Relaxed structures from a DFT study of interstitial C near the interface of SiO2 on 4H-SiC(1-100)

They can include metastable forms and reference structures, such as a clean host or a free molecule. Learned potentials proposed many of the starting structures, and made any amorphous part.

A periodic cell (C161H8O138Si224, charge +1, net moment 1 μB), relaxed in HSE06:
531
Lattice="12.3112 10.0772 0 -12.3112 10.0772 0 -0.1149 0.7693 25.09" pbc="T T T"
Si -4.683 5.168 0.197
Si 4.532 5.279 0.185
C -4.542 7.073 0.21
C 7.769 7.072 0.211
C -7.698 7.194 0.166
C 4.613 7.193 0.166
H -9.269 10.029 0.188
H 3.042 10.028 0.187
Si -4.683 15.244 0.198
Si 4.531 15.357 0.184
Si 1.484 5.295 0.329
C 1.496 7.184 0.253
Si 1.484 15.371 0.328
C 1.496 17.261 0.254
Si -1.558 5.146 0.367
C -1.564 7.037 0.379
Si -1.558 15.222 0.368
C -1.564 17.114 0.381
Si 3.032 2.786 1.134
C -3.156 4.542 1.141
Si -9.248 7.762 1.141
Si -6.14 7.771 1.064
Si 3.063 7.763 1.14
Si 6.171 7.771 1.064
Si 6.101 12.769 1.149
Si 3.032 12.863 1.131
C -3.156 14.618 1.143
C -6.232 14.654 1.063
C 6.079 14.655 1.062
Si -0.011 2.649 1.171
Si -3.122 2.697 1.24
C -0.006 4.536 1.188
C 3.04 4.679 1.196
Si -3.092 7.757 1.21
Si -0.026 7.76 1.194
Si 9.219 7.757 1.211
C -9.262 9.63 1.211
C -0.071 9.639 1.21
C 3.049 9.63 1.21
C -6.138 9.655 1.176
C -3.114 9.653 1.198
C 6.173 9.655 1.175
C 9.197 9.653 1.197
Si -0.011 12.726 1.172
Si -6.21 12.769 1.152
Si -3.122 12.774 1.242
C -0.006 14.613 1.188
C 3.039 14.756 1.196
Si -0.026 17.837 1.195
C -0.071 19.715 1.21
C 1.534 2.087 2.041
Si -7.713 10.281 2.032
Si 4.598 10.281 2.031
C -7.756 12.179 2.015
C 1.534 12.165 2.041
C 4.555 12.179 2.013
C -1.563 2.081 2.083
Si -10.806 10.271 2.052
Si -4.641 10.267 2.102
Si -1.583 10.264 2.108
Si 1.505 10.272 2.051
Si 7.669 10.267 2.1
Si 10.728 10.263 2.107
C -4.674 12.163 2.081
C -1.563 12.158 2.084
C 7.637 12.163 2.077
Si -6.197 5.218 2.88
Si -3.128 5.212 2.922
Si 6.114 5.218 2.881
C -6.158 7.117 2.862
C 3.059 7.139 2.928
C 6.153 7.117 2.862
Si -3.127 15.289 2.924
C 3.059 17.216 2.928
Si -0.024 5.201 2.956
Si 3.05 5.253 2.956
C -3.099 7.108 2.959
C -0.021 7.101 2.953
Si -0.024 15.278 2.957
Si 3.049 15.329 2.956
C -3.099 17.185 2.96
C -0.021 17.178 2.953
Si -1.566 2.704 3.839
Si 1.517 2.708 3.82
C -4.664 4.595 3.807
C -1.58 4.591 3.822
C 1.516 4.597 3.848
C 4.59 4.601 3.812
Si -4.644 7.736 3.817
Si -1.559 7.732 3.842
Si 1.517 7.748 3.829
Si 7.667 7.736 3.817
Si -7.703 7.753 3.787
Si 4.608 7.753 3.787
C -10.807 9.635 3.83
C -7.712 9.641 3.813
C 1.504 9.636 3.83
C 4.599 9.641 3.812
Si -7.737 12.788 3.802
Si -4.657 12.784 3.836
Si -1.565 12.781 3.84
Si 1.517 12.784 3.82
Si 4.574 12.788 3.801
Si 7.654 12.784 3.832
C -4.664 14.671 3.809
C -1.58 14.668 3.823
C 1.515 14.674 3.849
C 4.589 14.678 3.811
Si -1.559 17.809 3.842
Si 1.517 17.824 3.829
C -4.639 9.624 3.857
C -1.571 9.621 3.863
C 7.672 9.623 3.855
C 10.74 9.621 3.863
Si -0.027 0.185 4.724
C -0.025 2.082 4.714
Si -9.26 10.262 4.7
Si -6.184 10.265 4.711
Si -3.104 10.259 4.737
Si -0.027 10.262 4.725
Si 3.051 10.262 4.701
Si 6.127 10.265 4.71
Si 9.206 10.259 4.735
C -9.264 12.158 4.704
C -6.198 12.158 4.698
C -3.108 12.157 4.721
C -0.026 12.159 4.715
C 3.047 12.158 4.703
C 6.114 12.158 4.693
C 9.202 12.156 4.717
Si -4.652 5.227 5.585
Si -1.573 5.226 5.596
Si 1.508 5.228 5.617
Si 4.591 5.229 5.583
C -7.711 7.124 5.576
C -4.642 7.119 5.595
C -1.563 7.115 5.615
C 1.514 7.121 5.612
C 4.6 7.124 5.576
C 7.669 7.118 5.594
Si -4.65 15.303 5.587
Si -1.572 15.303 5.598
Si 1.507 15.304 5.619
Si 4.59 15.305 5.584
C -1.563 17.193 5.615
C 1.514 17.198 5.613
Si -0.034 2.708 6.481
C -3.107 4.595 6.48
C -0.041 4.596 6.498
C 3.054 4.597 6.495
Si -6.176 7.745 6.472
Si -3.102 7.744 6.49
Si -0.03 7.743 6.502
Si 3.061 7.744 6.48
Si 6.135 7.746 6.472
C -9.263 9.631 6.481
C -6.179 9.633 6.484
C -3.096 9.632 6.507
C -0.029 9.63 6.5
C 3.048 9.632 6.481
C 6.132 9.633 6.482
C 9.213 9.631 6.505
Si -9.268 12.784 6.468
Si -6.187 12.782 6.46
Si -3.099 12.783 6.49
Si -0.034 12.784 6.484
Si 3.043 12.783 6.47
Si 6.123 12.782 6.456
Si 9.206 12.784 6.484
C -6.19 14.669 6.466
C -3.105 14.672 6.483
C -0.042 14.674 6.5
C 3.054 14.674 6.497
C 6.121 14.67 6.465
Si -3.103 17.82 6.489
Si -0.029 17.819 6.502
Si 3.061 17.818 6.481
C -0.029 19.708 6.5
C -7.728 12.155 7.332
C 4.588 12.156 7.325
C 7.663 12.157 7.348
C -1.564 2.087 7.386
C 1.5 2.079 7.359
Si -10.803 10.262 7.369
Si -7.722 10.26 7.35
Si -4.638 10.264 7.368
Si -1.558 10.266 7.395
Si 1.508 10.263 7.373
Si 4.59 10.261 7.351
Si 7.671 10.264 7.367
Si 10.75 10.265 7.389
C -4.646 12.157 7.35
C -1.56 12.165 7.397
C 1.497 12.157 7.357
C -6.166 7.118 8.243
C 6.144 7.117 8.244
Si -6.185 15.304 8.227
Si 6.121 15.303 8.229
Si -3.106 5.23 8.254
Si -0.052 5.228 8.274
Si 3.055 5.226 8.274
C -3.099 7.122 8.268
C -0.038 7.118 8.288
C 3.063 7.118 8.269
Si -3.099 15.306 8.258
Si -0.049 15.303 8.279
Si 3.054 15.3 8.279
C -3.1 17.198 8.267
C -0.037 17.196 8.288
C 3.062 17.195 8.27
Si 1.487 2.701 9.119
C -4.656 4.596 9.09
C 1.49 4.588 9.144
Si -7.689 7.731 9.136
Si -4.635 7.748 9.146
Si 1.514 7.745 9.146
Si 4.623 7.735 9.137
Si 7.676 7.75 9.145
C -7.716 9.618 9.12
C -4.628 9.634 9.142
C 4.596 9.617 9.118
C 7.681 9.634 9.14
Si -7.722 12.785 9.077
Si -4.64 12.787 9.109
Si 1.487 12.775 9.123
Si 4.592 12.783 9.073
Si 7.658 12.786 9.111
C -4.653 14.673 9.093
C 1.489 14.666 9.148
Si 1.514 17.818 9.147
Si -1.574 2.716 9.16
C -1.587 4.605 9.202
C 4.609 4.595 9.162
Si -1.579 7.749 9.182
C -10.809 9.631 9.154
C -1.552 9.637 9.176
C 1.502 9.629 9.154
C 10.755 9.636 9.171
Si -1.557 12.79 9.182
C -1.584 14.683 9.211
C 4.608 14.673 9.164
Si -1.581 17.823 9.177
C -9.265 12.128 9.939
C -6.2 12.145 9.941
C 3.052 12.125 9.906
Si -9.25 10.228 9.997
Si 3.061 10.23 10
Si -6.179 10.261 9.981
Si -3.092 10.274 10.041
Si 6.128 10.266 9.985
Si 9.215 10.274 10.037
C 6.108 12.148 9.95
C -3.115 12.158 10.018
C 9.192 12.157 10.008
C -0.027 2.094 10.077
Si -0.021 10.269 10.083
C -0.013 12.174 10.106
Si -0.027 20.343 10.068
Si -4.665 5.234 10.833
Si -4.654 15.317 10.834
Si 1.481 5.236 10.901
C -7.643 7.116 10.924
C -4.628 7.133 10.931
C 1.52 7.122 10.925
C 4.667 7.115 10.928
C 7.682 7.136 10.93
Si 1.482 15.31 10.912
C 1.519 17.206 10.927
Si 4.659 5.227 10.96
Si -1.604 5.257 11.003
C -1.597 7.148 10.994
Si -1.592 15.333 11.014
Si 4.648 15.296 10.972
C -1.602 17.229 10.987
Si -9.26 12.79 11.631
Si 3.036 12.777 11.602
C 3.043 4.587 11.732
Si -6.205 12.763 11.67
Si 6.065 12.755 11.7
C 3.034 14.667 11.734
C -3.193 4.563 11.773
Si 3.109 7.708 11.757
Si -6.13 7.8 11.825
Si -0.026 7.756 11.807
Si 6.179 7.809 11.826
C -9.231 9.576 11.786
C 3.076 9.573 11.783
C -6.168 9.678 11.751
C -3.086 9.696 11.831
C 6.139 9.68 11.752
C 9.221 9.697 11.83
Si -3.093 12.764 11.787
Si 9.195 12.763 11.773
C -6.099 14.628 11.843
C -3.189 14.643 11.78
C 6.208 14.627 11.844
Si -0.033 17.828 11.8
Si 3.113 17.763 11.764
Si -0.077 2.747 11.854
C -0.049 4.632 11.908
Si -3.137 7.819 11.869
C -0.015 9.62 11.884
Si -0.01 12.829 11.919
C -0.046 14.727 11.925
Si -3.138 17.898 11.866
C -0.023 19.704 11.878
C 1.563 2.047 12.618
Si -7.704 10.259 12.643
Si 4.593 10.283 12.64
C 1.616 12.13 12.648
C -7.764 12.165 12.575
C -4.704 12.199 12.626
C 4.515 12.172 12.58
C 7.6 12.2 12.624
C -1.586 2.082 12.698
Si -10.744 10.164 12.671
Si 1.573 10.224 12.686
Si -4.654 10.331 12.659
Si 7.646 10.335 12.659
C -1.572 12.164 12.709
Si -1.545 10.291 12.789
Si 10.751 10.287 12.79
O -3.614 4.942 13.125
O -3.61 15.013 13.139
O 3.261 6.938 13.22
O 3.28 17.004 13.22
O -0.046 7.073 13.303
O -0.075 17.181 13.304
Si 2.993 5.356 13.41
Si 2.987 15.411 13.438
O -5.926 7.514 13.454
O 6.391 7.504 13.454
O -3.342 7.571 13.499
Si -5.15 14.53 13.507
Si 7.155 14.525 13.505
O -3.339 17.647 13.496
Si 0.077 5.481 13.603
Si 0.08 15.584 13.614
H -1.644 2.492 13.715
H -1.638 12.552 13.734
O 2.123 12.607 13.926
O -5.026 12.911 13.857
O 7.318 12.913 13.86
C 1.844 2.408 13.978
H 4.632 9.829 14.044
O 1.575 5.16 14.141
H -7.679 9.839 14.057
Si -8.274 12.911 14.129
Si 3.762 12.858 14.115
O -10.561 9.72 14.213
O -4.705 9.733 14.174
O 1.742 9.714 14.213
O 7.612 9.732 14.173
O 1.564 15.331 14.181
O 4.027 4.443 14.304
Si -4.653 8.106 14.33
Si 7.661 8.107 14.327
O 4 14.483 14.31
O -1.488 9.829 14.36
O 10.835 9.847 14.366
O -5.678 5.123 14.838
O -0.898 5.065 14.814
O -5.708 15.171 14.844
O -0.917 15.175 14.812
O 1.281 2.459 15.007
O -8.012 12.187 15.502
O 4.196 12.168 15.481
O 2.801 7.743 15.744
Si 1.772 9.006 15.663
O 2.805 17.821 15.749
Si 1.778 19.076 15.67
O -4.651 7.839 15.921
O 7.664 7.836 15.919
Si -1.118 9.423 15.891
Si -1.117 19.508 15.899
O 0.244 8.535 15.952
O 0.249 18.623 15.953
Si -0.958 4.679 16.389
Si -0.95 14.768 16.379
Si 6.125 15.235 16.369
Si -6.184 15.26 16.386
O -1.29 3.101 16.493
O -7.221 6.406 16.46
O 5.093 6.426 16.458
O -1.276 13.186 16.461
O -2.348 8.691 16.605
O -2.348 18.769 16.602
O -9.991 10.117 16.724
O 2.298 10.101 16.745
Si -8.31 7.517 16.839
Si 3.997 7.539 16.835
O -0.785 10.71 16.784
O 11.532 10.708 16.805
Si 4.214 12.919 16.916
O 5.506 13.861 16.947
Si -8.083 12.924 16.968
O -6.822 13.9 16.998
O 2.949 3.808 17.11
O 0.477 4.916 17.14
O -2.157 5.465 17.107
O -7.671 9.017 17.092
O 4.636 9.033 17.085
O 2.977 13.937 17.112
O 0.48 15.011 17.132
O -2.145 15.542 17.12
O -4.855 5.264 17.222
Si -3.799 8.363 17.239
Si 8.512 8.365 17.238
O -4.837 15.345 17.207
Si -0.628 2.036 17.513
Si -0.6 12.12 17.472
Si -8.701 10.136 17.72
Si 3.604 10.154 17.716
O 0.949 12.508 17.712
O 0.909 2.426 17.824
Si 1.551 14.006 17.846
Si 1.534 3.916 17.877
O -8.096 11.63 17.931
O 4.199 11.648 17.922
Si -3.502 5.536 18.009
O -4.527 9.645 17.966
O 7.786 9.646 17.966
Si -3.491 15.617 18.011
O 3.27 7.113 18.219
O 3.265 17.181 18.222
O -3.638 7.144 18.328
O -3.637 17.224 18.328
O -1.262 12.218 18.931
O -1.331 2.122 18.951
O -3.441 14.452 19.149
O -3.434 4.373 19.151
O -9.125 9.592 19.18
O 3.203 9.602 19.184
O 1.839 4.361 19.393
O 1.813 14.413 19.383
Si -4.297 10.212 19.506
Si 8.015 10.211 19.508
Si -8.976 8.016 19.563
Si 3.339 8.026 19.56
O -2.73 9.797 19.642
O 9.581 9.787 19.644
O -4.428 11.873 19.783
O 7.889 11.871 19.79
O -7.499 7.784 20.156
O 4.813 7.777 20.158
Si -3.761 13.337 20.317
Si 8.549 13.339 20.322
O -0.617 8.178 20.366
O -0.614 18.258 20.37
Si -1.05 2.176 20.547
O 2.079 7.631 20.46
O -5.31 9.327 20.468
O 7.002 9.323 20.468
Si -1.031 12.251 20.534
O 2.079 17.702 20.466
Si -1.644 9.387 20.762
Si -1.645 19.464 20.768
Si 1.207 4.354 20.884
Si 1.207 14.426 20.88
O 0.189 3.104 20.99
O 0.194 13.175 21.018
O -2.417 2.82 21.114
O 0.4 5.755 21.064
Si 0.615 7.362 21.077
Si -6.207 8.081 21.075
Si 6.105 8.077 21.076
O -0.787 10.736 21.057
O 11.517 10.739 21.069
O -2.409 12.886 21.086
O 0.398 15.828 21.06
Si 0.613 17.434 21.081
O -5.383 6.693 21.254
O 6.929 6.688 21.254
O -4.533 14.27 21.436
O 7.768 14.275 21.432
O 2.426 4.144 21.962
O -2.633 8.979 21.964
O 9.676 8.979 21.968
O 2.432 14.231 21.956
Si -4.52 5.657 22.171
Si -4.517 15.732 22.172
O -3.08 6.432 22.362
O -3.078 16.508 22.364
O -6.827 8.362 22.533
O 5.486 8.358 22.534
O 0.635 7.905 22.584
O 0.634 17.978 22.588
Si -2.938 7.893 23.084
O -9.374 8.98 23.139
O 2.938 8.98 23.139
Si -2.938 17.968 23.087
Si 2.74 4.51 23.508
Si 2.741 14.59 23.503
Si -7.836 8.939 23.629
Si 4.476 8.938 23.628
O -5 5.475 23.722
Si 1.41 8.798 23.662
O -11.546 10.304 23.705
O 0.765 10.305 23.705
O -4.999 15.55 23.723
Si 1.409 18.873 23.663
O 4.09 5.42 23.768
O -7.341 10.5 23.76
O 4.971 10.498 23.759
O 4.09 15.5 23.767
O 1.458 5.423 23.923
O -4.308 8.241 23.928
O 8.003 8.239 23.93
O -1.817 10.948 23.916
O 10.495 10.947 23.916
O -4.661 10.979 23.883
O 7.651 10.979 23.882
O 1.458 15.5 23.922
H -1.621 5.499 24.046
H -1.623 15.575 24.048
O -1.664 8.114 24.065
O -1.664 18.191 24.067
Si -0.328 1.037 24.584
O 2.859 3.265 24.581
Si -0.328 11.116 24.584
Si -6.135 11.198 24.574
Si 6.176 11.197 24.572
Si -3.239 11.286 24.623
Si 9.072 11.285 24.622
O 2.859 13.345 24.578
O -0.09 2.653 24.785
O -0.092 12.732 24.785
O -6.348 12.804 24.765
O 5.963 12.804 24.763
O -3.229 12.905 24.833
O 9.084 12.905 24.832
